Relaxed structures: In0.0625Ga0.9375As/Si0.03125Ge0.96875 on GaAs(110)

Each layer is strained to the substrate's lattice, and an alloy is one quasirandom cell.

A superlattice of the two layers (As32Ga30Ge62In2Si2), relaxed in r2SCAN:
128
Lattice="7.9917 0 0 0 11.302 0 0 0 32.0612" pbc="T T T"
As 1.997 4.189 1.045
As 5.995 4.189 1.045
Ga 0 5.624 1.004
Ga 3.996 5.62 0.992
As 2.084 9.757 1.047
As 5.908 9.757 1.047
In 0 11.286 0.969
Ga 3.996 11.269 0.997
As 3.996 1.317 3.05
As 0 1.394 3.136
Ga 2.014 2.754 3.052
Ga 5.978 2.754 3.052
As 3.996 6.944 3.061
As 0 6.97 3.055
Ga 2.013 8.359 3.056
Ga 5.979 8.359 3.056
As 2.011 4.174 5.043
As 5.981 4.174 5.043
As 1.998 9.803 5.044
As 5.993 9.803 5.044
Ga 0 5.569 5.059
Ga 3.996 5.569 5.061
Ga 0 11.221 5.063
Ga 3.996 11.219 5.058
As 0 1.401 6.992
Ga 2.013 2.766 7.04
Ga 5.979 2.766 7.04
Ga 2.011 8.373 7.039
Ga 5.981 8.373 7.039
As 3.996 1.325 7.065
As 0 6.977 7.063
As 3.996 6.955 7.058
As 1.997 4.153 9.063
As 5.995 4.153 9.063
Ga 0 5.569 9.07
Ga 3.996 5.564 9.08
As 2.086 9.722 9.066
As 5.905 9.722 9.066
In 0 11.231 9.115
Ga 3.996 11.216 9.072
As 3.996 1.337 11.075
Ga 2.017 2.781 11.094
Ga 5.975 2.781 11.094
As 3.996 6.941 11.113
As 0 6.975 11.08
Ga 2.015 8.364 11.086
Ga 5.977 8.364 11.086
As 0 1.426 11.227
As 2.004 4.168 13.098
As 5.988 4.168 13.098
Ga 0 5.568 13.088
Ga 3.996 5.572 13.13
As 1.999 9.805 13.063
As 5.993 9.805 13.063
Ga 0 11.212 13.135
Ga 3.996 11.217 13.072
As 0 1.346 15.132
As 3.996 1.369 15.059
Ga 1.998 2.796 15.124
Ga 5.994 2.796 15.124
As 0 7.034 15.063
As 3.996 7.056 15.088
Ga 1.99 8.477 15.122
Ga 6.001 8.477 15.122
Si 0 0.043 17.123
Ge 3.996 0.026 17.113
Ge 1.999 4.272 17.059
Ge 5.992 4.272 17.059
Ge 0 5.681 17.11
Ge 3.996 5.684 17.119
Ge 1.961 9.953 17.063
Ge 6.031 9.953 17.063
Ge 0 1.482 19.05
Ge 3.996 1.506 19.07
Ge 1.992 2.911 19.085
Ge 5.999 2.911 19.085
Ge 0 7.154 19.072
Ge 3.996 7.162 19.071
Ge 1.993 8.573 19.082
Ge 5.998 8.573 19.082
Ge 0 0.084 21.065
Ge 3.996 0.083 21.067
Ge 1.994 4.316 21.086
Ge 5.997 4.316 21.086
Ge 0 5.733 21.068
Ge 3.996 5.734 21.067
Ge 1.997 9.972 21.086
Ge 5.995 9.972 21.086
Ge 0 1.478 23.081
Ge 3.996 1.499 23.067
Ge 1.994 2.906 23.085
Ge 5.998 2.906 23.085
Ge 0 7.147 23.068
Ge 3.996 7.153 23.067
Ge 1.994 8.565 23.085
Ge 5.998 8.565 23.085
Si 0 0.084 25.035
Ge 3.996 0.083 25.063
Ge 1.999 4.323 25.08
Ge 5.993 4.323 25.08
Ge 0 5.735 25.068
Ge 3.996 5.738 25.06
Ge 1.968 9.999 25.074
Ge 6.024 9.999 25.074
Ge 0 1.461 26.995
Ge 3.996 7.175 27.037
Ge 3.996 1.491 27.062
Ge 1.99 2.893 27.068
Ge 6.002 2.893 27.068
Ge 0 7.149 27.066
Ge 1.989 8.575 27.073
Ge 6.003 8.575 27.073
Ge 0 0.09 29.017
Ge 3.996 5.745 29.013
Ge 3.996 0.089 29.069
Ge 2.005 4.335 29.052
Ge 5.987 4.335 29.052
Ge 0 5.74 29.065
Ge 1.998 9.976 29.087
Ge 5.993 9.976 29.087
Ge 0 1.525 30.978
Ge 2.019 2.882 31.022
Ge 5.972 2.882 31.022
Ge 2.015 8.469 31.031
Ge 5.977 8.469 31.031
Ge 3.996 1.437 31.106
Ge 3.996 7.045 31.07
Ge 0 7.08 31.108
